Relaxed crystal structures

K2V4O9 (I-4), relaxed in r2SCAN+U:
{"group": "I-4", "cell": {"a": 5.761, "c": 15.703}, "sites": [["K", "2c", 0, 0.5, 0.25], ["K", "2d", 0, 0.5, 0.75], ["V", "8g", 0.2866, 0.1457, 0.0461], ["O", "2a", 0, 0, 0], ["O", "8g", 0.6184, 0.1785, 0.0315], ["O", "8g", 0.2296, 0.218, 0.1446]]}

RbYV2O6 (P4/mmm), relaxed in r2SCAN+U:
{"group": "P4/mmm", "cell": {"a": 3.708, "c": 10.459}, "sites": [["Y", "1a", 0, 0, 0], ["Rb", "1b", 0, 0, 0.5], ["V", "2h", 0.5, 0.5, 0.2013], ["O", "2h", 0.5, 0.5, 0.3572], ["O", "4i", 0, 0.5, 0.1348]]}

ThVO4 (P4/nmm), relaxed in r2SCAN+U:
{"group": "P4/nmm", "origin": 1, "cell": {"a": 3.892, "c": 10.567}, "sites": [["Th", "2c", 0, 0.5, 0.8655], ["V", "2c", 0, 0.5, 0.338], ["O", "2c", 0, 0.5, 0.4857], ["O", "4f", 0, 0, 0.2669], ["O", "2a", 0, 0, 0]]}

RbBiV2O6 (P4/mmm), relaxed in r2SCAN+U:
{"group": "P4/mmm", "cell": {"a": 3.752, "c": 10.633}, "sites": [["Bi", "1a", 0, 0, 0], ["Rb", "1b", 0, 0, 0.5], ["V", "2h", 0.5, 0.5, 0.2082], ["O", "2h", 0.5, 0.5, 0.3612], ["O", "4i", 0, 0.5, 0.1448]]}

RbAcV2O6 (P4/mmm), relaxed in r2SCAN+U:
{"group": "P4/mmm", "cell": {"a": 3.821, "c": 10.783}, "sites": [["Ac", "1a", 0, 0, 0], ["Rb", "1b", 0, 0, 0.5], ["V", "2h", 0.5, 0.5, 0.2157], ["O", "2h", 0.5, 0.5, 0.3661], ["O", "4i", 0, 0.5, 0.1543]]}

V2O4·H2O (Fmm2), relaxed in r2SCAN:
{"group": "Fmm2", "cell": {"a": 5.273, "b": 15.347, "c": 5.302}, "sites": [["V", "8c", 0, 0.2021, 0], ["O", "4a", 0, 0, 0.4911], ["O", "8b", 0.25, 0.25, 0.2499], ["O", "8c", 0, 0.1005, 0.0016], ["H", "8d", 0.1445, 0, 0.3796]]}
